Relaxed point defects in ZnO (Fm-3m)

Each is one defect in a periodic cell, named by the atoms that it adds and removes. Nearby atoms may have rearranged, and its site needn't be the most stable one. Unless it was free, the lattice is the bulk crystal's, which may come from another functional.

One interstitial C atom (CO36Zn36, atomic moments summing to 1.6 μB), loosely relaxed in r2SCAN:
73
Lattice="0 -4.2675 8.5349 8.5349 0 4.2675 -4.2675 8.5349 0" pbc="T T T"
O 4.258 0.013 2.141
Zn -2.153 4.258 2.137
O 0.008 4.27 2.138
O -2.144 6.379 2.132
Zn -0.012 6.405 2.139
Zn 2.087 -0.171 2.159
O -0.139 -0.128 2.154
Zn -0.185 2.089 2.178
C 1.785 1.792 2.475
O 2.118 4.259 4.238
Zn 4.251 4.251 4.249
O 0.002 6.385 4.249
Zn -0.019 -0.018 4.278
Zn 4.232 -0.001 4.257
O 6.385 0.004 4.256
Zn 8.526 -0.014 4.297
O 4.262 2.126 4.252
Zn 6.4 2.12 4.278
Zn -0.011 4.226 4.273
O 6.402 4.244 4.295
O -2.151 4.269 4.253
Zn -2.148 6.35 4.287
Zn 2.125 6.412 4.28
O 4.253 6.387 4.277
O 2.103 -0.137 4.391
O -0.142 2.108 4.395
Zn 2.095 2.107 4.427
O 2.128 -2.195 6.392
Zn -0.012 -2.149 6.393
O -0.028 -0.029 6.436
Zn 2.122 -0.015 6.413
O 4.278 0.007 6.389
Zn 6.348 -0.045 6.407
Zn 4.265 2.127 6.407
O 6.376 2.133 6.401
O 2.128 2.163 6.397
Zn -2.14 4.226 6.405
O -0.019 4.253 6.407
Zn 2.105 4.273 6.403
O 4.253 4.252 6.388
O 2.101 6.346 6.368
Zn 4.22 6.35 6.399
Zn 0.001 6.382 6.365
O -2.159 2.149 6.456
Zn -0.041 2.121 6.455
Zn 2.13 -2.163 8.365
O 2.136 0.093 8.449
O 0.011 -2.152 8.547
O 4.339 -2.144 8.458
Zn 6.408 -2.14 8.502
Zn 4.256 -0.021 8.547
O 6.378 -0.019 8.55
Zn -2.151 2.104 8.54
O 4.278 2.143 8.528
Zn 2.134 2.162 8.521
O 2.126 4.246 8.543
Zn -0.02 4.281 8.548
Zn 4.253 4.255 8.538
O 4.231 6.359 8.543
Zn 0.004 -0.024 8.561
O -0.011 2.139 8.552
Zn 6.352 2.109 8.579
O -2.148 4.262 8.564
O 2.532 -1.715 10.248
Zn 4.441 -2.127 10.658
O 6.433 -2.15 10.68
Zn 6.418 0.017 10.679
O 4.341 0.07 10.673
Zn 2.132 0.184 10.673
Zn 4.282 2.149 10.689
O 2.134 2.173 10.668
Zn 2.143 4.259 10.674
O 4.266 4.258 10.68

One interstitial C atom (CO36Zn36, charge -2), loosely relaxed in r2SCAN:
73
Lattice="0 -4.2675 8.5349 8.5349 0 4.2675 -4.2675 8.5349 0" pbc="T T T"
Zn 0.012 0.014 0.024
O 1.651 2.63 1.646
Zn -2.174 4.281 2.125
O -0.147 4.41 2.14
Zn 0.013 6.375 2.142
O -2.193 6.465 2.134
Zn 2.144 -0.091 2.161
O -0.113 -0.002 2.156
Zn -0.107 2.108 2.192
C 2.491 1.769 2.498
Zn 4.23 0.038 4.23
Zn 0.06 0.012 4.265
O 6.431 -0.046 4.288
Zn 6.438 2.129 4.285
O -0.083 2.153 4.302
Zn 4.267 4.209 4.256
O -2.158 4.301 4.282
Zn 0.023 4.254 4.252
O 2.156 4.378 4.272
Zn -2.122 6.345 4.284
O 0.02 6.372 4.314
Zn 2.14 6.438 4.273
O 4.284 6.416 4.278
Zn 2.162 2.116 4.356
O 2.15 -0.223 4.495
O 4.497 2.12 4.49
O 2.136 2.199 6.339
O 2.1 -2.206 6.437
Zn -0.015 -2.122 6.357
O -0.047 0.016 6.393
Zn 2.141 -0.012 6.431
O 4.314 -0.022 6.429
Zn 6.365 -0.002 6.411
O -2.151 2.149 6.381
Zn -0.004 2.137 6.406
Zn -2.118 4.243 6.382
O 0.007 4.252 6.383
Zn 2.127 4.292 6.393
O 4.289 4.307 6.408
Zn 0.001 6.391 6.367
O 2.149 6.383 6.419
Zn 4.243 6.409 6.396
Zn 4.286 2.121 6.456
O 6.445 2.167 6.473
Zn 2.16 -2.191 8.421
O 4.269 -2.156 8.428
O -0.133 -2.141 8.386
O 2.139 0.154 8.394
Zn 6.391 -2.127 8.514
O -2.137 0.047 8.52
Zn 4.251 -0.028 8.55
O 6.383 -0.009 8.549
Zn -2.137 2.125 8.526
O -0.017 2.148 8.487
Zn 2.123 2.18 8.521
O 4.283 2.157 8.499
O -2.157 4.231 8.45
O 2.14 4.251 8.496
Zn 4.259 4.276 8.526
O 8.497 -2.139 8.551
Zn 0.025 -0.019 8.557
Zn 6.383 2.115 8.557
Zn -0.013 4.273 8.594
O 6.338 -2.135 10.609
O 4.303 0.081 10.649
O 2.208 2.096 10.635
O 4.233 4.252 10.642
Zn 4.355 -2.172 10.692
Zn 6.408 0.004 10.665
Zn 2.193 0.117 10.7
Zn 4.293 2.149 10.685
O 0.224 4.046 10.685
Zn 2.19 4.249 10.68

One interstitial C atom (CO36Zn36, charge -1, atomic moments summing to 0.8 μB), loosely relaxed in r2SCAN:
73
Lattice="0 -4.2675 8.5349 8.5349 0 4.2675 -4.2675 8.5349 0" pbc="T T T"
Zn 0 0.015 0.006
O 1.669 2.599 1.718
O -0.087 0 2.144
Zn -2.172 4.286 2.139
O -0.126 4.396 2.129
Zn -0.001 6.386 2.141
Zn 2.094 -0.125 2.189
Zn -0.15 2.114 2.151
O -2.193 6.445 2.15
C 2.542 1.751 2.387
Zn 4.262 0.004 4.247
Zn 0.032 4.246 4.244
O 2.166 4.267 4.238
Zn 0.032 -0.001 4.274
O 6.417 -0.026 4.282
Zn -2.129 2.13 4.288
O 0.015 2.13 4.267
Zn 6.399 2.127 4.284
Zn 4.268 4.235 4.27
O -2.141 4.284 4.284
Zn -2.125 6.362 4.297
O 0.026 6.369 4.308
Zn 2.141 6.411 4.27
O 4.274 6.411 4.269
Zn 2.204 2.061 4.369
O 2.154 -0.146 4.483
O 4.398 2.121 4.478
O 2.105 -2.196 6.413
Zn -0.022 -2.125 6.367
O -0.042 0.014 6.404
Zn 2.14 -0.006 6.443
O 4.311 -0.026 6.433
Zn 6.371 -0.019 6.406
Zn 0.008 2.14 6.403
O -2.131 2.154 6.379
O 2.133 2.183 6.377
Zn -2.113 4.252 6.395
O 0.012 4.251 6.381
Zn 2.128 4.274 6.389
O 4.28 4.308 6.417
Zn 0.007 6.386 6.375
O 2.151 6.372 6.396
Zn 4.238 6.403 6.397
Zn 4.286 2.126 6.468
O 6.416 2.159 6.466
O 4.26 -2.151 8.448
O -0.117 -2.132 8.418
Zn 2.132 -2.149 8.398
O 2.133 0.113 8.426
Zn 6.394 -2.134 8.505
Zn 4.263 -0.013 8.542
O 6.4 -0.004 8.544
Zn -2.138 2.132 8.526
O -0.022 2.148 8.5
Zn 2.122 2.177 8.517
O 4.277 2.157 8.515
O -2.154 4.256 8.491
O 2.135 4.266 8.507
Zn 4.263 4.28 8.53
O 8.505 -2.13 8.551
Zn 0.002 -0.006 8.551
Zn -0.013 4.276 8.584
O 6.359 -2.126 10.63
O 4.301 0.08 10.647
O 4.24 4.262 10.649
Zn 4.405 -2.118 10.681
Zn 6.413 0.023 10.665
Zn 2.187 0.149 10.661
O 2.188 2.121 10.653
Zn 4.294 2.162 10.669
O 0.164 4.085 10.685
Zn 2.17 4.25 10.667
O 6.38 0.033 12.794

One interstitial C atom (CO36Zn36, charge +1, atomic moments summing to 0.8 μB), loosely relaxed in r2SCAN:
73
Lattice="0 -4.2675 8.5349 8.5349 0 4.2675 -4.2675 8.5349 0" pbc="T T T"
O -0.105 -0.097 2.145
O 4.194 0.049 2.144
Zn -2.155 4.248 2.137
O 0.041 4.2 2.144
O -2.142 6.344 2.124
Zn -0.016 6.404 2.138
Zn 2.071 -0.209 2.154
Zn -0.206 2.071 2.175
C 1.82 1.813 2.533
O 4.255 2.134 4.247
O -2.148 4.257 4.249
O 2.121 4.264 4.238
O -0.003 6.383 4.232
O 2.105 -0.113 4.309
Zn -0.023 -0.029 4.281
Zn 4.239 -0.002 4.252
O 6.382 0.006 4.253
O -0.116 2.106 4.32
Zn 6.399 2.119 4.278
Zn -0.008 4.238 4.264
O 6.41 4.234 4.289
Zn 4.259 4.257 4.262
Zn -2.148 6.345 4.276
Zn 2.122 6.416 4.281
O 4.256 6.386 4.271
Zn 4.256 8.515 4.282
Zn 2.136 2.151 4.476
O 2.129 -2.169 6.365
Zn -0.006 -2.148 6.382
O 0.002 -0.02 6.425
Zn 2.123 -0.013 6.406
O 4.248 0.005 6.383
Zn 6.343 -0.043 6.403
O -2.138 2.135 6.447
Zn -0.038 2.122 6.446
O 2.109 2.148 6.419
Zn 4.266 2.128 6.42
O 6.355 2.119 6.398
Zn -2.135 4.225 6.394
O -0.025 4.25 6.405
O 4.233 4.246 6.394
Zn 2.097 4.287 6.416
Zn 4.215 6.349 6.393
Zn -0.003 6.386 6.364
O 2.092 6.368 6.373
Zn 2.119 -2.17 8.328
O 4.31 -2.135 8.495
Zn 6.405 -2.136 8.5
Zn 4.255 -0.011 8.542
O 6.377 -0.018 8.549
O 2.138 0.062 8.496
Zn -2.146 2.097 8.539
O 4.265 2.141 8.545
Zn 2.125 2.163 8.527
Zn 4.251 4.257 8.538
O 4.237 6.365 8.526
O 0.026 -2.159 8.591
Zn 0.009 -0.026 8.565
O -0.012 2.134 8.571
Zn 6.352 2.112 8.576
O -2.151 4.272 8.588
Zn -0.026 4.28 8.553
O 2.114 4.262 8.553
O 2.482 -1.772 10.267
O 6.462 -2.152 10.684
Zn 4.485 -2.113 10.658
O 4.313 0.043 10.679
Zn 6.425 0.015 10.68
Zn 2.153 0.221 10.667
O 2.118 2.201 10.674
Zn 4.289 2.151 10.69
Zn 2.151 4.265 10.673
O 4.291 4.264 10.681

One interstitial C atom (CO36Zn36, charge +3, atomic moments summing to 0.9 μB), loosely relaxed in r2SCAN:
73
Lattice="0 -4.2675 8.5349 8.5349 0 4.2675 -4.2675 8.5349 0" pbc="T T T"
Zn 0.03 2.115 1.959
Zn 2.13 0.02 2.135
Zn 2.119 4.238 2.138
Zn -2.096 4.302 2.066
O -0.003 8.533 2.132
O 0.007 0.056 2.183
O 2.093 2.145 2.153
O -0.012 4.18 2.192
O -2.119 6.406 2.164
Zn 0.016 6.409 2.152
Zn 4.301 -0.015 4.243
O 6.446 -0.03 4.246
O 2.088 0.078 4.248
Zn 2.278 2.123 4.212
O 4.334 2.133 4.192
Zn 6.43 2.086 4.204
O -2.107 4.243 4.247
Zn 4.321 4.263 4.238
Zn -2.124 6.428 4.243
Zn 0.011 -0.116 4.258
O 2.067 4.177 4.275
Zn -0.013 4.373 4.271
O -0.001 6.433 4.261
Zn 2.139 6.391 4.27
O 4.284 6.376 4.28
O -0.639 1.944 4.964
C -1.534 1.555 5.83
Zn 6.433 -0.043 6.339
O 2.242 2.1 6.314
Zn 4.268 2.119 6.272
O 6.472 2.124 6.268
Zn 0.03 -2.202 6.374
O 2.175 -2.104 6.356
Zn 4.303 -2.093 6.396
O 0.076 -0.134 6.401
Zn 2.172 -0.021 6.38
O 4.295 0.033 6.366
O 4.325 4.213 6.376
O 0.014 4.305 6.387
Zn 2.232 4.315 6.361
Zn -2.107 4.431 6.375
O 2.164 6.375 6.37
Zn 4.285 6.397 6.396
O -2.199 2.393 6.515
Zn 0.418 2.381 6.705
Zn 6.144 2.249 8.132
O 6.367 -0.079 8.425
O 0.03 -2.164 8.466
Zn 6.392 -2.198 8.477
Zn 2.14 -2.112 8.508
O 4.242 -2.128 8.527
O -2.092 0.021 8.471
Zn 0.013 -0.023 8.49
O 2.136 0.029 8.54
Zn 4.269 -0.018 8.524
Zn -4.242 4.241 8.499
O 2.111 4.192 8.486
O -2.131 4.267 8.534
Zn 4.257 4.277 8.528
O 4.275 6.348 8.498
O -0.026 2.106 8.568
Zn 2.215 2.102 8.621
O 4.271 2.12 8.589
Zn -0.022 4.327 8.58
Zn -2.136 2.144 8.664
Zn 4.248 -2.152 10.626
O 6.399 -2.207 10.609
Zn 6.402 -0.267 10.642
O 4.275 4.234 10.637
O 4.302 0.012 10.671
O 2.105 2.097 10.7
Zn 4.161 2.116 10.706
Zn 2.13 4.24 10.658

One interstitial N atom (NO36Zn36, charge -3), loosely relaxed in r2SCAN:
73
Lattice="0 -4.2675 8.5349 8.5349 0 4.2675 -4.2675 8.5349 0" pbc="T T T"
O -0.004 4.421 2.001
Zn 2.105 0.051 2.147
Zn -0.006 2.089 2.103
O 2.276 2.148 2.065
Zn -2.121 4.263 2.149
O -2.138 6.395 2.131
Zn -0.005 6.442 2.118
O -0.019 -0.048 2.188
Zn 2.104 4.227 2.178
O 0.04 8.5 2.168
O 0.352 2.531 3.887
Zn -0.016 -0.027 4.245
O 2.117 -0.03 4.202
Zn 4.253 0.004 4.228
Zn 2.201 2.162 4.231
O -2.151 4.269 4.225
O 2.268 4.35 4.221
O -0.002 6.365 4.225
O 6.358 0 4.296
O 4.263 2.138 4.271
Zn 6.415 2.133 4.267
Zn 0.008 4.342 4.269
Zn 4.297 4.308 4.278
O 6.38 4.259 4.295
Zn -2.138 6.401 4.278
Zn 2.132 6.402 4.264
O 4.18 6.446 4.407
N -1.034 1.041 5.373
O 4.131 0.001 6.246
Zn 6.415 -0.02 6.308
O 2.082 6.267 6.319
O 2.272 -2.294 6.366
Zn -0.031 -2.192 6.391
Zn 4.311 -2.11 6.437
Zn 2.183 0.011 6.366
Zn 4.281 2.118 6.4
O 6.362 2.149 6.404
Zn 0.035 2.159 6.388
O 2.155 2.157 6.41
O 0.042 4.218 6.378
Zn 2.148 4.24 6.36
Zn -2.09 4.285 6.382
O 4.278 4.254 6.413
Zn 4.228 6.389 6.431
O 0.431 -0.432 6.832
O -2.545 2.513 6.766
O 6.03 -0.34 8.128
O 4.203 -2.268 8.519
Zn 6.367 -2.187 8.505
Zn 2.096 -2.095 8.497
Zn 2.134 2.127 8.534
Zn 6.409 2.103 8.543
O 0.029 2.201 8.515
O 4.268 2.174 8.513
Zn -4.212 4.21 8.485
Zn -0.047 4.262 8.509
O 2.136 4.277 8.528
Zn 4.271 4.25 8.546
O 4.271 6.377 8.512
Zn -0.011 0.038 8.585
Zn 4.241 0 8.565
Zn -2.158 2.172 8.602
O -0.033 -2.288 8.69
O 2.29 0.04 8.675
O -2.135 4.337 8.682
Zn 4.278 -2.107 10.62
O 6.335 -2.107 10.695
O 4.321 0.017 10.711
Zn 6.376 0.017 10.701
Zn 4.186 2.118 10.666
O 2.167 2.173 10.668
Zn 2.095 4.286 10.661
O 4.108 4.398 10.655

One interstitial N atom (NO36Zn36, charge -1), loosely relaxed in r2SCAN:
73
Lattice="0 -4.2675 8.5349 8.5349 0 4.2675 -4.2675 8.5349 0" pbc="T T T"
O 1.698 2.568 1.698
O -0.037 0.011 2.148
Zn -2.175 4.287 2.129
O -0.125 4.392 2.127
O -2.179 6.442 2.138
Zn -0.001 6.393 2.141
Zn 2.136 -0.107 2.152
Zn -0.132 2.136 2.156
N 2.54 1.725 2.543
Zn 0.037 0 4.264
Zn 4.258 0.009 4.253
O 6.429 -0.039 4.292
O -0.022 2.148 4.278
Zn 6.411 2.126 4.269
Zn 4.264 4.232 4.271
O -2.147 4.29 4.281
Zn 0.008 4.263 4.255
O 2.15 4.306 4.254
Zn -2.129 6.361 4.283
O 0.025 6.371 4.307
Zn 2.141 6.415 4.274
O 4.276 6.407 4.27
O 2.151 -0.167 4.44
Zn 2.147 2.131 4.375
O 4.435 2.119 4.439
O 2.116 -2.194 6.419
Zn -0.017 -2.127 6.363
O -0.039 0.018 6.386
Zn 2.142 0.002 6.411
O 4.306 -0.026 6.426
Zn 6.389 -0.006 6.407
Zn -0.008 2.142 6.404
Zn 4.284 2.13 6.448
O -2.154 2.15 6.383
O 2.135 2.185 6.361
Zn -2.128 4.249 6.402
O 0.001 4.262 6.395
Zn 2.129 4.289 6.394
O 4.279 4.297 6.413
Zn 0.011 6.394 6.389
O 2.151 6.389 6.415
Zn 4.25 6.402 6.397
O 6.423 2.154 6.461
Zn 2.138 -2.154 8.402
O -0.125 -2.126 8.412
O 2.125 0.121 8.406
Zn 0.003 -4.252 8.539
O 4.256 -2.147 8.496
Zn 6.397 -2.131 8.514
O 8.506 -2.141 8.548
O -2.149 0.039 8.519
Zn 0.002 -0.001 8.538
Zn 4.252 -0.006 8.538
O 6.397 -0.003 8.539
Zn -2.139 2.13 8.527
O 4.28 2.147 8.515
O -0.018 2.151 8.494
Zn 2.128 2.171 8.517
O -2.152 4.255 8.518
O 2.141 4.254 8.504
Zn 4.262 4.271 8.53
Zn 6.397 2.128 8.552
Zn -0.001 4.271 8.57
O 6.361 -2.136 10.617
O 2.194 2.109 10.646
Zn 4.373 -2.155 10.674
O 4.28 0.022 10.654
Zn 6.406 0.007 10.661
Zn 2.148 0.129 10.674
Zn 4.283 2.14 10.675
O 0.173 4.099 10.682
Zn 2.18 4.247 10.672
O 4.248 4.257 10.651

One interstitial N atom (NO36Zn36, charge +1, atomic moments summing to 1.7 μB), loosely relaxed in r2SCAN:
73
Lattice="0 -4.2675 8.5349 8.5349 0 4.2675 -4.2675 8.5349 0" pbc="T T T"
O 0.018 -0.021 2.114
Zn 2.142 0.022 2.136
Zn 0.041 2.118 2.084
O 2.17 2.155 2.102
Zn 2.121 4.245 2.122
Zn -2.117 4.252 2.123
O -0.014 4.264 2.117
Zn 0.005 6.384 2.14
O -2.119 6.375 2.177
Zn 0.036 -0.024 4.238
O 2.17 -0.004 4.239
Zn 4.282 -0.013 4.249
O 0.084 2.111 4.18
Zn 2.181 2.129 4.218
O 4.289 2.135 4.233
Zn 4.288 4.267 4.247
O 6.395 -0.019 4.264
Zn 6.41 2.109 4.251
O -2.113 4.211 4.3
Zn 0.015 4.242 4.257
O 2.152 4.251 4.25
O -4.238 6.366 4.253
Zn -2.114 6.403 4.255
O 0.006 6.377 4.274
Zn 2.121 6.372 4.284
O 4.228 6.389 4.307
N -1.741 1.741 6.007
O 6.417 2.128 6.347
Zn 0.013 -2.15 6.387
O 2.178 -2.106 6.393
O 0.08 -0.072 6.367
Zn 6.423 -0.052 6.359
Zn 2.182 -0.016 6.384
O 4.283 0.008 6.387
Zn 0.213 2.11 6.367
O 2.188 2.128 6.389
Zn 4.287 2.121 6.366
O -0.009 4.205 6.386
O 4.31 4.234 6.393
Zn 2.176 4.258 6.385
Zn -2.112 4.451 6.402
O 2.131 6.347 6.391
Zn 0.043 6.394 6.392
Zn 4.257 6.378 6.415
O -2.492 2.485 6.749
Zn 6.433 2.102 8.32
Zn 6.416 -2.191 8.494
O -0.004 -2.129 8.523
Zn 2.148 -2.111 8.538
O 4.282 -2.148 8.51
O 6.436 -0.079 8.45
O -2.124 0.021 8.478
Zn 0.001 -0.001 8.508
O 2.15 0.016 8.534
Zn 4.3 -0.009 8.519
O -0.03 2.115 8.482
Zn 2.142 2.122 8.52
Zn -0.007 4.246 8.513
O 2.14 4.228 8.515
Zn 4.291 4.239 8.534
O 4.319 2.12 8.554
O -2.133 4.302 8.569
Zn -2.136 2.133 8.73
Zn 4.256 -2.152 10.634
O 6.384 -2.168 10.644
Zn 6.411 -0.203 10.637
O 4.31 0.031 10.643
O 0.009 4.241 10.649
O 2.083 2.115 10.655
Zn 4.067 2.127 10.666
Zn 2.112 4.264 10.656
O 4.219 4.305 10.671
Zn 4.273 4.254 12.794

One interstitial N atom (NO36Zn36, charge +3), loosely relaxed in r2SCAN:
73
Lattice="0 -4.2675 8.5349 8.5349 0 4.2675 -4.2675 8.5349 0" pbc="T T T"
O -2.151 4.3 0.102
Zn 2.301 0.1 1.928
O -0.055 0.1 1.967
O 2.091 2.142 2.137
Zn -0.006 6.432 2.139
Zn -0.031 2.148 2.214
Zn -2.157 4.267 2.183
O -0.036 4.307 2.204
Zn 2.089 4.276 2.183
O -2.214 6.529 2.208
Zn 0.649 -0.538 3.602
Zn 4.315 0.029 4.243
O 6.38 0.009 4.224
Zn 2.127 6.415 4.243
O 2.295 0.061 4.345
Zn 2.088 2.134 4.294
Zn 6.406 2.131 4.297
O 4.291 2.153 4.271
Zn -2.168 2.288 4.299
O -0.038 2.28 4.346
Zn 4.194 4.218 4.321
O -2.153 4.31 4.295
Zn 0.034 4.32 4.3
O 2.135 4.279 4.324
Zn -1.981 6.305 4.342
O 0.044 6.427 4.294
O 4.251 6.365 4.258
N -0.592 0.18 4.875
O -0.317 0.109 6.135
Zn 6.417 0.016 6.31
Zn 4.211 6.23 6.283
Zn -0.037 -2.237 6.396
Zn 4.311 -2.078 6.44
O 2.07 -2.04 6.381
Zn 2.22 0.033 6.394
O 2.069 2.101 6.427
Zn 4.273 2.111 6.415
O -2.156 2.169 6.425
Zn 2.124 4.247 6.418
O 4.258 4.207 6.433
Zn -2.161 4.294 6.416
O -0.005 4.378 6.438
O 4.357 0.013 6.501
O 6.413 2.112 6.473
Zn -0.028 2.323 6.453
O 2.188 6.47 6.482
O -0.05 -2.023 8.45
Zn 2.069 -2.082 8.506
O 2.018 0.015 8.478
O -0.075 2.102 8.518
Zn 2.084 2.135 8.545
Zn -2.164 2.172 8.547
O 2.115 4.222 8.526
Zn 4.243 4.227 8.546
O -2.131 4.335 8.474
Zn 0.015 4.314 8.517
Zn 6.388 -2.243 8.559
O 4.293 -2.044 8.557
Zn 4.092 0.017 8.564
O 4.293 2.083 8.556
O 4.223 6.291 8.571
Zn -0.043 0.022 8.697
O 6.681 0.12 8.867
O 6.385 -2.082 10.647
O 4.177 0.006 10.646
O 0.028 4.279 10.613
Zn 4.255 -2.118 10.678
O 2.102 2.111 10.65
Zn 4.227 2.145 10.67
O 4.235 4.238 10.685
Zn 2.12 4.26 10.664
Zn 6.133 0.018 10.943
Zn 4.257 4.267 12.758

One interstitial N atom (NO36Zn36, charge -2, atomic moments summing to 0.8 μB), loosely relaxed in r2SCAN:
73
Lattice="0 -4.2675 8.5349 8.5349 0 4.2675 -4.2675 8.5349 0" pbc="T T T"
O -2.148 4.296 0.033
O -0.003 4.385 2.043
Zn 2.116 0.029 2.086
Zn -0.023 2.135 2.101
O 2.173 2.134 2.11
O -2.149 6.417 2.112
Zn -0.029 6.446 2.113
O 0.005 8.531 2.138
O -0.019 -0.069 2.176
Zn -2.136 4.25 2.159
Zn 2.11 4.262 2.176
O 0.051 2.415 4.002
Zn 0.041 -0.079 4.159
O 2.13 -0.009 4.202
Zn 4.25 0.029 4.223
O 4.247 2.149 4.248
Zn 2.082 2.165 4.233
O -2.159 4.3 4.208
O 2.179 4.307 4.232
Zn -0.021 4.351 4.247
O 0.011 6.392 4.215
O 6.351 -0.012 4.275
Zn 6.403 2.13 4.273
Zn 4.261 4.27 4.284
Zn -2.131 6.395 4.266
Zn 2.125 6.409 4.258
O 4.227 6.437 4.311
Zn -1.992 1.987 4.409
N -0.68 0.677 5.715
O 2.321 -2.303 6.345
Zn 2.206 0.031 6.326
O 4.179 0.001 6.283
Zn 6.383 0.021 6.314
Zn -0.075 -2.207 6.37
Zn 4.31 -2.115 6.404
O 2.17 2.149 6.371
Zn 4.295 2.134 6.416
Zn 0.078 2.237 6.438
O 6.345 2.159 6.37
O 0.066 4.22 6.381
Zn -2.136 4.297 6.376
Zn 2.152 4.275 6.397
O 4.246 4.288 6.379
O 2.099 6.358 6.359
Zn 4.265 6.382 6.394
O -2.415 2.395 6.453
O 0.563 -0.562 6.965
O 6.137 -0.052 8.25
Zn 2.045 -2.044 8.444
O 4.244 -2.176 8.532
Zn 6.367 -2.082 8.503
Zn 4.236 0.022 8.531
Zn 2.142 2.133 8.538
Zn -2.164 2.167 8.484
O 0.01 2.197 8.53
O 4.241 2.19 8.509
Zn 4.286 4.24 8.532
Zn -0.031 4.314 8.515
O 2.118 4.288 8.519
O 4.239 6.364 8.52
Zn -0.033 0.076 8.606
O -2.133 4.288 8.576
O -0.052 -2.324 8.702
O 2.303 0.054 8.722
Zn 4.22 -2.116 10.636
Zn 4.185 2.154 10.647
Zn 2.089 4.285 10.639
O 6.337 -2.131 10.677
O 4.312 0.017 10.734
Zn 6.295 -0.039 10.739
O 2.145 2.183 10.68
O 4.15 4.357 10.663
Zn 4.273 4.223 12.779

One interstitial N atom (NO36Zn36, atomic moments summing to 0.9 μB), loosely relaxed in r2SCAN:
73
Lattice="0 -4.2675 8.5349 8.5349 0 4.2675 -4.2675 8.5349 0" pbc="T T T"
Zn 0.009 0.018 0.011
O 1.717 2.517 1.737
Zn -2.167 4.279 2.131
O -0.075 4.362 2.119
O -2.178 6.399 2.14
Zn -0.003 6.385 2.14
Zn 2.154 -0.147 2.184
O 0.014 0.021 2.153
Zn -0.165 2.128 2.152
O 0.072 8.394 2.154
N 2.573 1.779 2.511
O 2.152 4.254 4.228
Zn 0.022 -0.006 4.272
Zn 4.277 -0.005 4.277
O 6.422 -0.011 4.291
Zn -2.139 2.134 4.286
O 0.014 2.138 4.265
Zn 6.398 2.132 4.27
Zn 4.264 4.249 4.264
O -2.136 4.268 4.269
Zn 0.015 4.259 4.256
Zn -2.128 6.353 4.287
O 0.034 6.371 4.299
Zn 2.145 6.412 4.274
O 4.271 6.41 4.269
O 2.15 -0.135 4.385
Zn 2.15 2.107 4.412
O 4.357 2.119 4.4
O 2.122 -2.188 6.395
Zn -0.019 -2.136 6.369
O -0.026 0.01 6.386
Zn 2.137 -0.005 6.405
O 4.29 -0.02 6.422
Zn 6.39 -0.013 6.408
Zn -0.01 2.14 6.41
Zn 4.281 2.136 6.442
O 6.396 2.143 6.441
O -2.144 2.156 6.393
O 2.127 2.17 6.393
Zn -2.128 4.253 6.399
O 0.003 4.262 6.398
Zn 2.13 4.285 6.4
O 4.262 4.287 6.408
Zn 0.015 6.393 6.386
O 2.152 6.394 6.4
Zn 4.253 6.399 6.397
O -0.087 -2.122 8.442
Zn 2.133 -2.133 8.37
O 2.123 0.094 8.443
O 4.254 -2.138 8.5
Zn 6.404 -2.132 8.507
O 8.509 -2.143 8.541
Zn -0.011 0.001 8.528
Zn 4.256 0.007 8.528
O 6.401 0.003 8.536
Zn -2.143 2.127 8.532
O -0.026 2.144 8.508
Zn 2.122 2.173 8.516
O 4.272 2.151 8.523
O 2.127 4.267 8.526
Zn 4.262 4.273 8.534
O -2.137 4.282 8.576
Zn -0.003 4.267 8.554
Zn 4.42 -2.111 10.631
O 6.38 -2.141 10.635
O 4.266 0.023 10.647
Zn 2.14 0.167 10.64
Zn 6.411 0.023 10.663
Zn 4.281 2.149 10.672
O 2.174 2.152 10.662
Zn 2.153 4.253 10.675
O 4.262 4.261 10.664
O 6.378 0.015 12.785

One interstitial N atom (NO36Zn36, charge +2, atomic moments summing to 0.9 μB), loosely relaxed in r2SCAN:
73
Lattice="0 -4.2675 8.5349 8.5349 0 4.2675 -4.2675 8.5349 0" pbc="T T T"
O 0.015 -0.02 2.116
Zn 2.141 0.02 2.136
Zn 0.038 2.122 2.078
O 2.155 2.153 2.111
Zn 2.112 4.25 2.121
Zn -2.118 4.253 2.125
O -0.023 4.263 2.121
Zn 0.005 6.386 2.146
O -2.121 6.372 2.179
Zn 0.038 -0.031 4.235
O 2.163 0.009 4.246
O 0.058 2.116 4.206
Zn 2.186 2.129 4.219
O 4.294 2.135 4.23
O 2.15 4.249 4.248
Zn 4.298 4.262 4.242
Zn 4.282 -0.013 4.25
O 6.399 -0.022 4.257
Zn 6.414 2.106 4.257
O -2.116 4.2 4.325
Zn 0.006 4.253 4.26
O -4.236 6.367 4.258
Zn -2.116 6.406 4.254
O 0 6.38 4.281
Zn 2.119 6.374 4.282
O 4.25 6.385 4.285
N -1.738 1.74 6.004
Zn 0.016 -2.153 6.388
O 2.173 -2.092 6.394
O 0.05 -0.07 6.367
Zn 6.423 -0.053 6.357
Zn 2.183 -0.019 6.385
O 4.297 0.008 6.394
Zn 0.219 2.12 6.374
O 2.185 2.109 6.389
Zn 4.286 2.119 6.363
O 6.425 2.129 6.355
O -0.023 4.207 6.389
O 4.318 4.231 6.387
Zn 2.181 4.255 6.383
Zn -2.125 4.469 6.415
O 2.138 6.347 6.388
Zn 0.044 6.396 6.394
Zn 4.259 6.372 6.417
O -2.473 2.462 6.728
Zn 6.429 2.111 8.318
O -2.116 0.03 8.443
Zn 6.416 -2.201 8.49
O -0.003 -2.13 8.518
Zn 2.148 -2.106 8.545
O 4.278 -2.147 8.512
O 6.439 -0.079 8.473
Zn 0.002 -0.001 8.512
O 2.146 0.019 8.538
Zn 4.295 -0.008 8.52
O -0.034 2.117 8.478
Zn 2.142 2.122 8.523
Zn -0.003 4.247 8.514
O 2.145 4.226 8.511
Zn 4.295 4.241 8.531
O -2.136 4.292 8.546
O 4.327 2.12 8.556
Zn -2.131 2.131 8.739
Zn 4.251 -2.152 10.632
O 6.387 -2.168 10.647
Zn 6.422 -0.211 10.618
O 4.329 0.031 10.639
O -0.003 4.246 10.645
O 2.08 2.128 10.655
Zn 4.058 2.124 10.661
Zn 2.11 4.266 10.654
O 4.241 4.299 10.669
Zn 4.268 4.255 12.794
